Relaxed crystal structures

LuMoSi (Pnma), relaxed in r2SCAN:
{"group": "Pnma", "cell": {"a": 7.161, "b": 3.621, "c": 8.328}, "sites": [["Lu", "4c", 0.0431, 0.25, 0.1659], ["Mo", "4c", 0.1232, 0.25, 0.5558], ["Si", "4c", 0.2612, 0.25, 0.8645]]}
